Relaxed surfaces of Ga33O47 (Pm)

Miller indices refer to the conventional cell with roughly a = 5.8 Å, b = 3.0 Å, c = 49.6 Å, beta = 89.4°. A slab's termination, or an adsorbate's site, needn't be the most stable one. Unless it was free, the lattice is the bulk crystal's, which may come from another functional.

A (014) slab (132 Ga and 188 O atoms), relaxed in r2SCAN with the first 128 atoms held:
320
Lattice="5.7947 0 0 0.6772 51.0157 0 0 0 26.8566" pbc="T T F"
O 4.128 11.149 11.123
O 1.511 11.255 11.148
O 5.58 17.31 11.07
O 2.967 17.413 11.095
Ga 5.73 36.747 11.145
Ga 1.39 42.906 11.091
O 2.705 4.976 11.172
O 5.834 5.062 11.193
Ga 4.275 30.592 11.199
Ga 1.364 18.281 11.308
Ga 2.819 24.437 11.253
Ga 4.262 5.994 11.422
Ga 5.705 12.128 11.362
Ga 4.308 44.991 11.602
Ga 1.387 32.681 11.711
Ga 2.843 38.836 11.656
Ga 4.272 20.37 11.819
Ga 5.727 26.526 11.765
O 2.693 45.822 11.805
O 5.861 45.989 11.846
Ga 5.761 1.598 11.907
Ga 1.372 8.028 11.92
Ga 2.818 14.212 11.873
O 5.574 33.531 11.919
O 2.967 33.641 11.946
O 1.235 39.685 11.864
O 4.421 39.798 11.892
O 2.664 21.22 12.027
O 4.119 27.375 11.973
O 1.512 27.486 12
O 4.023 2.404 12.104
O 5.562 8.889 12.131
O 1.21 15.061 12.081
O 4.396 15.173 12.108
O 5.851 21.33 12.054
O 1.517 2.796 12.2
O 2.943 9.007 12.16
Ga 5.669 47.946 12.325
Ga 2.747 35.591 12.423
Ga 4.203 41.748 12.369
Ga 5.631 23.281 12.532
Ga 1.292 29.436 12.478
Ga 2.715 10.964 12.639
Ga 4.175 17.125 12.586
Ga 1.232 4.758 12.681
O 1.337 43.548 12.81
O 4.35 43.62 12.828
O 2.616 49.776 12.774
O 4.231 31.232 12.917
O 1.428 31.311 12.937
O 5.686 37.388 12.863
O 2.884 37.466 12.882
Ga 6.439 50.283 12.898
O 1.321 18.922 13.026
O 4.313 18.999 13.045
O 2.776 25.077 12.972
O 5.768 25.155 12.991
O 1.404 6.64 13.142
O 4.211 6.618 13.136
O 2.859 12.838 13.098
O 5.66 12.766 13.08
Ga 5.823 39.274 13.325
Ga 1.491 45.43 13.271
Ga 2.911 26.962 13.433
Ga 4.367 33.118 13.379
Ga 5.797 14.653 13.542
Ga 1.456 20.807 13.488
Ga 4.352 8.506 13.599
Ga 2.899 2.388 13.662
O 1.31 47.338 13.738
O 5.607 41.21 13.799
O 2.994 41.32 13.826
O 4.435 47.534 13.786
O 2.695 28.9 13.908
O 5.878 29.003 13.933
O 4.151 35.055 13.854
O 1.538 35.159 13.879
O 5.58 16.588 14.016
O 2.967 16.692 14.042
O 1.24 22.745 13.962
O 4.422 22.848 13.987
Ga 1.39 42.185 14.038
Ga 2.843 48.379 13.993
O 2.705 4.254 14.119
O 5.834 4.34 14.14
O 4.128 10.428 14.069
O 1.511 10.533 14.095
Ga 4.275 29.87 14.146
Ga 5.73 36.026 14.091
Ga 2.819 23.715 14.2
Ga 5.705 11.406 14.309
Ga 1.364 17.56 14.254
Ga 4.262 5.272 14.368
Ga 4.308 44.269 14.548
Ga 2.843 38.115 14.603
Ga 5.727 25.804 14.712
Ga 1.387 31.96 14.657
Ga 2.818 13.49 14.819
Ga 4.272 19.649 14.766
O 1.235 38.964 14.811
O 4.421 39.076 14.838
O 2.693 45.1 14.752
O 5.861 45.267 14.793
Ga 5.761 0.877 14.854
Ga 1.372 7.306 14.866
O 4.119 26.654 14.92
O 1.512 26.764 14.947
O 5.574 32.809 14.865
O 2.967 32.92 14.892
O 1.21 14.34 15.027
O 2.664 20.498 14.974
O 5.851 20.609 15.001
O 4.023 1.683 15.051
O 1.517 2.075 15.147
O 5.562 8.168 15.077
O 2.943 8.285 15.106
O 4.396 14.452 15.055
Ga 4.203 41.026 15.316
Ga 5.669 47.224 15.272
Ga 1.292 28.715 15.424
Ga 2.747 34.87 15.37
Ga 4.175 16.403 15.533
Ga 5.631 22.559 15.479
Ga 1.232 4.037 15.627
Ga 2.715 10.242 15.586
O 2.616 49.054 15.72
O 1.337 42.827 15.757
O 4.35 42.898 15.774
O 4.042 8.318 7.224
O 4.749 38.869 7.248
O 3.477 32.775 7.319
O 0.396 20.506 7.437
O 1.835 26.661 7.387
O 4.697 14.395 7.469
Ga 5.653 40.478 7.715
Ga 2.833 28.264 7.833
O 6.212 33.853 7.796
Ga 4.51 34.356 7.757
O 5.717 42.358 7.808
Ga 4.01 4.27 7.898
Ga 4.233 9.948 7.935
Ga 5.714 15.995 7.911
Ga 1.392 22.119 7.877
O 1.873 37.235 7.938
O 3.109 42.796 7.856
O 4.402 24.478 8.031
O 2.841 30.098 8.026
O 5.921 30.56 7.988
O 4.538 36.185 8.04
O 4.115 11.755 8.143
O 5.695 17.811 8.131
O 2.924 18.244 8.112
O 1.356 23.947 8.08
Ga 4.299 31.252 8.142
Ga 5.841 37.503 8.098
O 1.333 12.017 8.17
Ga 2.767 25.166 8.219
Ga 5.597 12.914 8.329
Ga 1.328 19.022 8.272
O 2.988 21.461 8.328
Ga 1.465 43.152 8.262
O 2.713 5.638 8.366
O 5.427 5.598 8.365
Ga 4.094 6.932 8.422
O 1.481 15.252 8.361
O 4.419 27.663 8.408
Ga 1.89 33.077 8.409
Ga 3.028 39.039 8.367
O 1.507 40.081 8.371
Ga 3.166 14.724 8.64
Ga 4.641 20.824 8.593
Ga 6.077 26.978 8.56
O 2.668 46.524 8.776
Ga 4.272 45.907 8.932
O 5.823 46.776 8.918
Ga 1.098 50.81 9.038
O 3.082 34.415 9.129
O 4.383 40.486 9.12
Ga 1.325 8.858 9.225
O 5.54 9.633 9.248
O 4.189 3.023 9.332
O 2.84 9.795 9.275
O 5.858 22.108 9.302
O 1.522 28.255 9.261
Ga 4.178 42.455 9.346
Ga 0.045 2.136 9.374
O 1.429 3.376 9.437
O 4.405 15.958 9.358
Ga 1.22 30.203 9.433
Ga 2.801 36.337 9.422
Ga 1.152 5.335 9.539
Ga 2.554 11.797 9.543
Ga 4.063 17.904 9.532
Ga 5.509 24.05 9.455
Ga 5.795 48.611 9.487
O 1.316 44.206 9.773
O 2.733 50.483 9.761
O 4.309 31.986 9.94
O 1.557 32.06 9.937
O 5.808 38.108 9.899
O 4.408 44.331 9.866
O 2.801 25.821 10.018
O 5.884 25.855 10.025
O 3.125 38.129 9.987
O 5.667 13.531 10.138
O 2.92 13.587 10.103
O 1.351 19.676 10.074
O 4.409 19.719 10.069
O 1.335 7.342 10.169
O 4.151 7.418 10.225
Ga 1.518 46.143 10.201
Ga 5.715 39.915 10.478
Ga 2.822 27.624 10.608
Ga 4.243 33.765 10.585
Ga 2.879 3.132 10.713
Ga 4.32 9.243 10.743
Ga 5.684 15.342 10.726
Ga 1.352 21.482 10.674
O 5.665 41.886 10.808
O 1.353 48.038 10.808
O 4.461 48.282 10.838
O 4.22 35.714 10.934
O 1.561 35.891 10.892
O 3.017 42.091 10.883
O 1.317 23.404 11.05
O 4.443 23.613 11.042
O 2.766 29.579 10.975
O 5.908 29.791 10.995
Ga 2.866 49.179 10.977
O 2.945 36.712 15.817
O 5.66 36.688 15.831
O 5.839 24.412 15.94
O 4.217 30.528 15.894
O 1.5 30.568 15.882
O 4.061 5.932 16.039
O 1.301 18.214 16.004
O 4.38 18.256 15.994
O 2.762 24.37 15.952
Ga 0.668 49.611 15.959
O 1.385 5.93 16.093
O 2.907 12.09 16.051
O 5.605 12.055 16.054
Ga 1.543 44.648 16.17
Ga 5.991 38.501 16.414
Ga 3.143 26.157 16.521
Ga 4.597 32.314 16.471
Ga 4.421 7.68 16.578
Ga 0.2 13.847 16.615
Ga 1.683 20.001 16.572
O 4.27 34.242 16.603
Ga 3.148 1.726 16.727
O 1.357 21.93 16.714
O 2.816 28.087 16.658
O 5.678 40.485 16.704
O 2.947 40.615 16.689
O 4.359 46.834 16.695
O 5.684 15.775 16.768
O 1.231 46.526 16.802
O 2.908 3.59 16.861
O 4.204 9.561 16.888
Ga 2.748 47.68 16.947
O 1.455 34.769 17.147
Ga 1.396 41.482 17.094
O 5.809 28.616 17.2
Ga 5.528 35.504 17.22
O 5.838 3.92 17.325
O 2.884 16.303 17.309
O 4.349 22.46 17.26
Ga 2.624 23.17 17.329
Ga 4.084 29.329 17.274
O 1.362 10.141 17.355
Ga 1.161 17.016 17.384
Ga 5.448 10.88 17.454
Ga 4.251 4.967 17.593
Ga 3.002 37.342 17.607
Ga 4.323 43.272 17.594
Ga 0.193 0.365 17.748
Ga 5.937 25.058 17.728
Ga 1.595 31.208 17.673
O 2.848 44.451 17.722
Ga 2.983 12.756 17.841
Ga 4.475 18.904 17.782
O 1.352 38.008 17.806
O 4.419 38.519 17.845
O 5.88 44.384 17.782
O 4.342 1.07 17.908
Ga 1.415 6.478 17.909
O 4.291 25.734 17.931
O 5.738 31.869 17.879
O 3.002 32.409 17.907
O 1.332 13.414 18.034
O 2.827 19.574 17.984
O 5.886 20.1 18.023
O 1.553 26.256 17.969
Ga 2.987 34.236 18.032
Ga 4.245 40.326 18.025
Ga 5.542 46.221 17.999
O 1.608 1.63 18.07
O 5.361 6.709 18.083
O 2.728 7.784 18.107
O 4.402 13.944 18.07
Ga 5.878 21.928 18.146
Ga 1.543 28.083 18.09
Ga 4.411 15.775 18.204
Ga 1.595 3.487 18.267
Ga 2.864 9.61 18.283
O 2.516 29.691 18.513
O 3.945 35.837 18.459
O 5.391 17.381 18.623
O 1.059 23.536 18.569
O 3.876 11.225 18.67
O 2.441 5.094 18.785
O 4.316 41.944 18.802
O 1.396 42.049 18.803
O 2.472 47.873 18.783
Ga 1.55 43.781 19.017
Ga 3.047 46.226 19.523
O 4.809 46.433 19.611
Ga 1.747 49.486 19.661
O 1.813 45.142 20.174

A (11-2) slab (132 Ga and 188 O atoms), relaxed in r2SCAN with the first 160 atoms held:
320
Lattice="6.5408 0 0 -2.2142 49.877 0 0 0 27.8975" pbc="T T F"
O 4.707 29.884 11.443
O 0.746 41.891 11.424
O 6.123 5.845 11.502
O 2.129 17.876 11.463
O -0.996 48.082 11.518
O 4.362 11.989 11.592
O 0.4 24.001 11.572
O 2.979 36.009 11.552
O 5.444 0.186 11.794
Ga 6.295 3.947 11.811
Ga 5.519 15.083 11.847
Ga 2.321 15.907 11.79
Ga 1.556 27.094 11.826
Ga 4.899 27.914 11.77
Ga 4.135 39.101 11.806
Ga 0.937 39.922 11.75
Ga 2.993 2.768 11.929
O 2.2 13.97 11.949
O 4.779 25.978 11.929
O 0.816 37.986 11.909
O -1.071 44.074 11.939
O 4.267 8.001 12
O 0.303 20.058 11.974
O 2.882 32.067 11.953
Ga 2.144 42.971 12.036
Ga 4.115 6.068 12.142
Ga 0.961 6.969 12.1
Ga 0.181 18.134 12.13
Ga 3.528 18.953 12.077
Ga 2.76 30.142 12.11
Ga -0.434 30.96 12.057
Ga -1.201 42.151 12.091
O 4.679 22.027 12.33
O 0.717 34.035 12.31
O 3.299 46.023 12.294
O 2.113 10 12.359
O 2.955 28.159 12.441
O -1.008 40.168 12.42
O 4.367 4.076 12.503
O 0.377 16.15 12.461
O 0.139 12.02 12.81
O 2.714 24.033 12.788
O -1.248 36.041 12.768
O 1.369 48.022 12.771
O 2.354 6.099 12.934
O 4.948 18.149 12.917
O 0.986 30.158 12.897
O 3.564 42.172 12.877
Ga 0.338 10.066 13.139
Ga 2.906 22.063 13.115
Ga -1.056 34.071 13.095
Ga -1.812 45.258 13.136
Ga 1.53 46.08 13.079
Ga 3.535 9.203 13.2
Ga -0.437 21.243 13.171
Ga 2.142 33.251 13.151
O 1.394 44.148 13.229
O 0.213 8.127 13.296
O 4.852 14.203 13.32
O 2.786 20.128 13.274
O 0.889 26.216 13.298
O -1.176 32.135 13.254
O 3.468 38.224 13.279
Ga 1.537 13.104 13.422
Ga 4.114 25.109 13.402
Ga 3.346 36.299 13.436
Ga 0.152 37.117 13.382
Ga -0.606 48.352 13.416
Ga 2.728 49.169 13.356
Ga 2.29 0.906 13.496
Ga 4.725 12.278 13.474
Ga 0.767 24.292 13.455
O 1.303 40.191 13.636
O 0.047 3.808 13.704
O 2.688 16.173 13.676
O 5.265 28.184 13.655
O -0.436 46.361 13.734
O 4.926 10.288 13.808
O 0.962 22.308 13.786
O 3.541 34.316 13.766
O 0.722 18.182 14.133
O 3.3 30.191 14.113
O -0.661 42.197 14.094
O 4.716 6.152 14.172
O -1.007 24.307 14.242
O 1.572 36.315 14.222
O 4.138 48.388 14.188
O 2.955 12.296 14.262
Ga 3.492 28.22 14.44
Ga -0.47 40.228 14.42
O 4.037 0.492 14.464
Ga 4.888 4.254 14.481
Ga 4.112 15.389 14.517
Ga 0.914 16.214 14.46
Ga 0.149 27.401 14.496
Ga 2.728 39.408 14.476
Ga 1.586 3.075 14.6
O 0.793 14.277 14.619
O 5.437 20.365 14.644
O 3.372 26.285 14.599
O 1.474 32.373 14.624
O -0.591 38.293 14.579
O 4.062 44.38 14.609
O 2.86 8.308 14.67
Ga 2.121 19.259 14.747
Ga 4.7 31.267 14.727
Ga 0.736 43.278 14.706
Ga 2.708 6.374 14.812
Ga 6.095 7.276 14.77
Ga 5.315 18.441 14.8
Ga 1.353 30.449 14.781
Ga 3.933 42.458 14.761
O 0.706 10.306 15.029
O 3.272 22.333 15
O -0.69 34.341 14.98
O 1.892 46.329 14.964
O 5.511 16.456 15.131
O 1.548 28.466 15.111
O 4.126 40.475 15.091
O 2.96 4.383 15.173
O 3.886 36.348 15.438
O -0.038 48.329 15.442
O 5.273 12.326 15.48
O 1.307 24.34 15.458
O 2.157 42.478 15.547
O 0.947 6.406 15.604
O 3.541 18.456 15.587
O -0.421 30.464 15.567
Ga 0.123 46.387 15.749
Ga 5.472 10.372 15.809
Ga 4.697 21.55 15.841
Ga 1.499 22.37 15.785
Ga 0.734 33.558 15.821
Ga 4.077 34.377 15.765
Ga 3.322 45.565 15.806
Ga 2.128 9.51 15.87
O 1.379 20.434 15.944
O 3.958 32.442 15.924
O 2.061 38.53 15.949
O -0.014 44.454 15.899
O 5.347 8.434 15.966
O 3.445 14.509 15.99
O -0.518 26.523 15.969
Ga 1.321 49.475 16.026
Ga 3.318 12.584 16.144
Ga 0.129 13.411 16.092
Ga -0.64 24.599 16.126
Ga 2.707 25.416 16.072
Ga 1.939 36.606 16.106
Ga -1.256 37.424 16.052
Ga -2.013 48.659 16.086
Ga 0.883 1.213 16.166
O 1.28 16.48 16.346
O 3.858 28.491 16.325
O -0.104 40.498 16.306
O 5.18 4.114 16.374
O 2.134 34.623 16.436
O -1.843 46.668 16.405
O 3.519 10.595 16.478
O -0.445 22.615 16.456
O 3.458 33.502 6.911
O 1.517 35.344 7.428
O 1.177 31.677 7.69
Ga 1.802 33.381 7.77
O -0.447 37.531 7.756
Ga 4.815 32.961 7.857
Ga -0.218 35.826 8.239
Ga 2.86 36.233 8.194
O 1.486 27.645 8.26
O -0.255 33.866 8.342
O 4.016 39.672 8.337
O 3.19 3.422 8.504
O 2.086 41.544 8.733
O -0.524 29.488 8.83
O 1.285 5.893 8.875
O 4.383 35.652 8.892
Ga -1.083 38.757 8.921
O 5.186 7.39 9.148
O -0.718 25.835 9.126
Ga 2.381 39.614 9.117
O 0.121 43.639 9.082
Ga 4.621 2.565 9.218
Ga 2.805 27.037 9.212
Ga -0.156 27.578 9.151
Ga 0.929 30.657 9.153
O 4.265 31.791 9.167
O 2.166 37.635 9.164
Ga 6.035 5.846 9.524
Ga 2.601 7.262 9.522
Ga 0.321 41.901 9.498
Ga 3.46 42.385 9.489
Ga 2.268 4.469 9.584
O 3.208 9.093 9.562
O -0.503 21.768 9.58
Ga 4.304 29.904 9.561
O 0.386 39.878 9.566
O 2.108 33.736 9.661
O -1.9 45.798 9.661
O 4.245 27.949 9.76
O 5.751 3.981 9.85
O 2.712 47.675 10.035
O 2.428 29.994 10.114
O 1.581 11.697 10.159
O 4.037 23.64 10.195
O 0.17 35.731 10.161
O -1.571 41.79 10.213
Ga 4.95 8.764 10.343
Ga -0.479 44.865 10.263
O 3.398 5.816 10.389
Ga 0.337 33.707 10.448
Ga 3.005 45.745 10.43
Ga 1.698 9.833 10.521
Ga 4.392 21.682 10.475
O 2.238 25.895 10.545
O 0.19 31.793 10.531
Ga 3.535 32.92 10.481
O 2.77 43.782 10.485
Ga 3.804 0.69 10.618
O 1.225 7.951 10.598
O -0.337 13.899 10.605
O 3.976 19.911 10.582
Ga 0.786 21.178 10.579
Ga -1.047 24.802 10.566
O -1.674 37.941 10.569
Ga 1.568 36.83 10.732
O -0.322 10.095 10.833
Ga 2.934 12.774 10.794
Ga 4.765 36.03 10.791
Ga 0.907 48.056 10.806
Ga -0.287 12.138 10.894
Ga 2.306 24.012 10.919
O 0.97 46.043 10.898
Ga 3.982 48.589 10.871
O 0.14 27.92 11.034
O 2.682 39.897 11.002
O 4.019 15.799 11.077
O 2.272 22.058 11.067
O 4.941 34 11.076
O 1.549 3.685 11.154
O -0.68 18.499 16.821
O 1.989 30.443 16.829
O 0.241 36.699 16.818
O 2.737 48.648 16.811
O 3.315 6.546 16.937
O 1.579 12.605 16.896
O 4.12 24.582 16.862
Ga 3.442 4.657 17.025
Ga 1.954 28.49 16.979
Ga 1.368 39.796 17.035
Ga 4.536 40.379 17.002
O 4.58 42.371 17.036
Ga -0.505 16.471 17.106
O 2.508 0.635 17.173
Ga 2.694 15.667 17.167
O 2.974 44.555 17.234
Ga 0.262 3.437 17.253
O -0.61 14.557 17.334
Ga 5.307 27.699 17.333
Ga 3.475 31.324 17.318
O 0.285 32.59 17.311
O 4.588 38.616 17.287
O 1.47 8.654 17.408
Ga 3.923 18.793 17.447
Ga 0.726 19.582 17.416
O 4.072 20.708 17.364
O 2.02 26.607 17.355
Ga -0.132 30.82 17.421
Ga 2.566 42.71 17.392
Ga 1.226 6.625 17.453
Ga 4.786 7.666 17.641
Ga -0.641 43.678 17.576
O 1.693 4.677 17.737
O 5.851 10.719 17.68
O 4.091 16.767 17.736
O 0.224 28.861 17.703
O 0.478 46.519 17.662
O 1.833 22.508 17.785
O 2.665 40.821 17.765
O 0.015 24.552 18.136
O 6.121 6.568 18.188
O 2.153 18.764 18.234
O 3.879 12.614 18.343
Ga -0.042 22.597 18.336
O 4.764 30.731 18.316
Ga -1.512 46.469 18.347
Ga 0.81 10.073 18.394
Ga 3.957 10.608 18.404
O 1.091 43.443 18.373
Ga 1.726 45.352 18.357
O -1.653 48.378 18.525
O 2.097 14.857 18.733
O -0.004 20.711 18.73
Ga 3.332 21.842 18.743
Ga 4.416 24.922 18.747
Ga 1.455 25.462 18.686
Ga 2.823 48.322 18.673
O 4.214 8.874 18.842
Ga 1.877 12.873 18.781
O 4.977 26.664 18.772
O -1.262 44.77 18.855
Ga -0.158 49.66 18.863
Ga 5.35 13.744 18.985
O -0.121 16.843 19.006
O 3.053 46.529 18.994
O 2.177 10.934 19.146
O 4.784 23.012 19.066
O 1.459 49.13 19.467
Ga 0.058 2.317 19.598
O 0.252 12.833 19.575
O 4.517 18.632 19.554
O 2.774 24.854 19.638
Ga 1.403 16.26 19.701
Ga 4.48 16.673 19.659
O 1.161 0.974 19.862
Ga -0.556 19.541 20.04
O 4.706 14.969 20.145
Ga 2.457 19.117 20.125
O 3.088 20.82 20.206
O 2.743 17.155 20.467
O 0.802 19 20.985

A (011) slab (132 Ga and 188 O atoms), relaxed in r2SCAN with the first 125 atoms held:
320
Lattice="5.7947 0 0 0.6772 49.6443 0 0 0 27.2729" pbc="T T F"
O 2.776 25.028 11.335
O 5.768 25.109 11.34
Ga 5.761 1.92 11.44
O 4.023 2.749 11.49
O 1.517 3.152 11.515
Ga 2.911 26.966 11.453
Ga 1.232 5.168 11.639
O 2.695 28.957 11.575
O 5.878 29.063 11.582
Ga 4.275 29.954 11.636
O 1.404 7.101 11.757
O 4.211 7.079 11.756
Ga 1.387 32.101 11.768
O 5.574 32.974 11.821
O 2.967 33.087 11.828
Ga 4.352 9.019 11.874
O 4.128 10.994 11.995
O 1.511 11.102 12.002
Ga 2.747 35.092 11.951
Ga 5.705 11.999 12.057
O 5.686 36.938 12.064
O 2.884 37.017 12.069
Ga 2.818 14.141 12.188
O 1.21 15.014 12.241
O 4.396 15.129 12.248
Ga 5.823 38.875 12.183
O 5.607 40.865 12.304
O 2.994 40.978 12.311
Ga 4.175 17.135 12.371
Ga 1.39 41.867 12.366
O 1.321 18.981 12.484
O 4.313 19.061 12.489
Ga 4.308 44.009 12.497
O 2.693 44.863 12.549
Ga 1.456 20.919 12.603
O 5.861 45.035 12.56
O 1.24 22.909 12.725
O 4.422 23.015 12.731
Ga 5.669 47.046 12.683
Ga 2.819 23.907 12.786
O 2.616 48.926 12.798
Ga 6.439 49.447 12.83
Ga 5.727 26.054 12.917
Ga 2.899 3.01 13.026
O 4.119 26.927 12.971
O 1.512 27.04 12.978
O 2.705 4.928 13.144
O 5.834 5.016 13.149
Ga 1.292 29.044 13.1
Ga 4.262 5.974 13.208
O 4.231 30.89 13.213
O 1.428 30.97 13.218
Ga 1.372 8.064 13.336
Ga 4.367 32.828 13.332
O 5.562 8.949 13.39
O 2.943 9.07 13.397
Ga 2.715 11.081 13.52
O 4.151 34.819 13.454
O 1.538 34.925 13.46
Ga 5.73 35.816 13.515
O 5.66 12.933 13.634
O 2.859 13.008 13.638
Ga 2.843 37.963 13.646
O 1.235 38.835 13.7
O 4.421 38.951 13.707
Ga 5.797 14.872 13.752
Ga 4.203 40.955 13.83
O 5.58 16.861 13.874
O 2.967 16.967 13.881
Ga 1.364 17.86 13.935
O 1.337 42.805 13.943
O 4.35 42.878 13.947
Ga 4.272 20.006 14.067
O 2.664 20.879 14.12
O 5.851 20.993 14.127
Ga 1.491 44.738 14.061
Ga 5.631 22.997 14.25
O 1.31 46.699 14.181
O 4.435 46.9 14.194
Ga 2.843 47.769 14.247
O 2.776 24.843 14.363
O 5.768 24.923 14.368
Ga 5.761 1.735 14.468
O 4.023 2.563 14.518
O 1.517 2.966 14.543
Ga 2.911 26.78 14.481
O 2.695 28.771 14.603
O 5.878 28.877 14.61
Ga 1.232 4.982 14.667
Ga 4.275 29.768 14.664
O 1.404 6.916 14.785
O 4.211 6.893 14.784
Ga 1.387 31.916 14.796
O 5.574 32.789 14.849
Ga 4.352 8.833 14.902
O 2.967 32.902 14.856
O 4.128 10.809 15.023
O 1.511 10.917 15.03
Ga 2.747 34.906 14.979
Ga 5.705 11.814 15.085
O 2.884 36.832 15.097
O 5.686 36.753 15.092
Ga 2.818 13.955 15.216
Ga 5.823 38.69 15.211
O 1.21 14.828 15.269
O 4.396 14.944 15.276
O 5.607 40.68 15.332
O 2.994 40.793 15.339
Ga 4.175 16.949 15.399
Ga 1.39 41.682 15.394
O 1.321 18.796 15.512
O 4.313 18.875 15.517
Ga 4.308 43.824 15.525
Ga 1.456 20.733 15.631
O 2.693 44.678 15.577
O 5.861 44.85 15.588
Ga 5.669 46.86 15.711
O 1.24 22.724 15.753
O 4.422 22.83 15.759
Ga 2.819 23.721 15.814
O 2.616 48.741 15.826
Ga 5.727 25.868 15.945
Ga 6.439 49.262 15.858
O 4.119 26.741 15.999
O 1.512 26.855 16.006
Ga 2.813 3.037 6.913
O 5.835 5.385 7.033
O 2.709 5.107 7.246
O 5.501 9.404 7.287
O 2.852 9.707 7.27
Ga 4.242 5.961 7.372
Ga 1.315 8.819 7.549
O 2.834 13.277 7.495
O 5.692 13.411 7.502
Ga 2.775 11.515 7.735
O 5.673 16.982 7.706
O 3.051 17.343 7.75
Ga 5.741 15.123 7.959
O 2.586 21.291 8.003
O 5.747 21.622 7.986
Ga 1.42 17.807 8.083
O 5.74 25.192 8.22
O 2.803 25.321 8.23
Ga 4.208 20.744 8.256
O 2.793 28.903 8.429
Ga 1.23 5.356 8.45
Ga 5.683 23.43 8.463
O 5.965 29.274 8.493
O 4.098 2.881 8.61
O 1.436 3.251 8.661
O 4.167 7.264 8.68
O 1.439 7.37 8.665
Ga 2.861 27.04 8.66
O 5.497 33.17 8.738
O 2.863 33.518 8.716
Ga 5.746 2.091 8.783
Ga 4.383 9.194 8.756
Ga 4.328 29.734 8.812
Ga 5.703 12.282 8.92
O 2.857 37.098 8.945
O 4.169 11.189 9.036
Ga 2.814 14.214 9.043
Ga 1.328 32.634 8.985
O 5.713 37.236 8.954
Ga 1.08 49.377 8.981
O 1.442 11.262 9.057
Ga 4.162 17.331 9.24
Ga 2.795 35.336 9.167
O 5.713 40.813 9.152
O 3.074 41.144 9.224
O 1.29 15.244 9.295
O 4.344 15.308 9.279
O 1.264 19.119 9.368
O 4.368 19.3 9.38
Ga 5.779 38.959 9.384
O 2.655 45.007 9.435
Ga 1.468 21.079 9.474
Ga 1.45 41.661 9.534
O 5.823 45.322 9.539
Ga 2.813 24.192 9.653
Ga 4.273 44.478 9.707
O 2.723 49.137 9.725
O 1.281 23.098 9.756
O 4.35 23.172 9.783
Ga 5.727 26.124 9.771
Ga 5.799 47.244 9.774
Ga 2.894 3.229 10.001
O 1.467 27.221 9.99
O 4.202 27.159 10
Ga 1.261 29.233 9.994
O 0.089 5.294 10.084
O 4.185 31.031 10.122
O 1.475 31.204 10.138
O 2.737 5.124 10.183
Ga 4.275 6.184 10.179
Ga 4.397 32.999 10.224
Ga 1.372 8.222 10.312
O 5.545 9.088 10.351
O 2.935 9.262 10.36
Ga 5.723 36.117 10.38
Ga 2.72 11.254 10.539
O 4.189 35.007 10.468
O 1.459 35.076 10.489
Ga 2.848 38.039 10.495
O 5.663 13.129 10.599
O 2.855 13.188 10.61
O 1.317 39.053 10.733
O 4.384 39.125 10.721
Ga 4.167 41.141 10.725
Ga 5.794 15.044 10.769
O 5.582 17.059 10.818
O 2.998 17.252 10.829
Ga 1.359 18.069 10.907
O 1.309 42.933 10.855
O 4.393 43.068 10.893
Ga 1.516 44.918 10.913
Ga 4.27 20.153 11.033
O 2.636 20.985 11.058
O 5.844 21.173 11.066
Ga 2.868 48.042 11.131
O 1.358 46.88 11.172
O 4.456 47.118 11.159
Ga 5.635 23.173 11.27
Ga 2.982 2.863 16.133
O 2.739 4.772 16.115
O 5.727 4.837 16.075
Ga 1.298 28.862 16.071
O 4.235 30.711 16.253
O 1.423 30.78 16.252
Ga 4.363 32.633 16.31
Ga 4.244 5.903 16.358
O 5.639 8.799 16.377
O 2.885 8.877 16.396
Ga 1.364 7.725 16.474
O 4.149 34.635 16.518
O 1.566 34.823 16.522
Ga 5.723 35.644 16.535
Ga 2.678 10.89 16.624
O 5.61 12.7 16.718
O 2.901 12.866 16.727
Ga 2.838 37.729 16.674
Ga 5.827 14.665 16.85
O 1.207 38.562 16.757
O 4.418 38.731 16.76
Ga 4.209 40.732 16.797
O 5.616 16.684 16.864
O 2.886 16.753 16.851
O 1.364 42.594 17.008
O 4.348 42.672 16.982
Ga 1.356 17.774 17.081
O 2.746 20.741 17.099
O 5.809 20.806 17.117
Ga 1.545 44.48 17.058
Ga 4.274 19.695 17.2
O 4.358 46.727 17.188
O 1.235 46.442 17.346
Ga 2.749 47.615 17.288
Ga 5.812 1.649 17.39
O 4.142 2.331 17.405
Ga 1.242 4.827 17.423
Ga 5.599 22.81 17.351
O 2.73 24.606 17.45
O 1.408 2.977 17.508
O 5.815 24.779 17.454
Ga 2.939 26.575 17.582
O 2.738 28.592 17.574
O 5.807 28.66 17.551
Ga 4.288 8.567 17.687
Ga 4.274 29.665 17.808
O 2.913 32.709 17.83
O 5.651 32.655 17.81
O 1.354 6.556 17.866
O 4.213 6.808 17.926
Ga 5.756 11.265 17.865
Ga 1.38 31.604 17.932
Ga 2.754 14.152 18.04
O 4.221 10.384 18.132
O 1.592 10.749 18.125
Ga 2.729 34.706 18.105
Ga 4.222 16.852 18.194
O 5.629 36.484 18.201
O 2.936 36.672 18.206
Ga 5.828 38.426 18.326
O 2.939 40.529 18.269
O 5.625 40.465 18.296
O 1.124 14.643 18.353
O 4.285 14.994 18.427
Ga 1.406 20.471 18.416
Ga 1.386 41.474 18.529
O 4.284 18.575 18.627
O 1.345 18.71 18.635
Ga 2.876 23.163 18.592
O 2.844 44.552 18.606
Ga 5.549 46.364 18.576
Ga 4.331 43.401 18.682
O 5.889 44.508 18.68
O 4.51 22.653 18.846
Ga 5.669 26.065 18.766
O 1.342 22.288 18.876
Ga 1.343 28.763 18.893
O 4.043 26.564 19.079
O 1.412 26.904 19.138
Ga 4.306 32.36 19.118
O 2.464 48.118 19.06
Ga 5.784 35.018 19.312
O 1.397 30.48 19.353
O 4.259 30.603 19.358
Ga 2.765 37.94 19.513
Ga 1.036 0.237 19.623
O 4.241 34.168 19.607
O 1.628 34.546 19.594
Ga 4.247 40.606 19.641
O 1.155 38.499 19.809
O 4.311 38.767 19.895
Ga 1.559 44.108 19.999
O 4.292 42.321 20.121
O 1.38 42.359 20.094
Ga 3.04 46.636 20.08
O 4.807 46.83 20.129
O 1.825 45.647 20.903
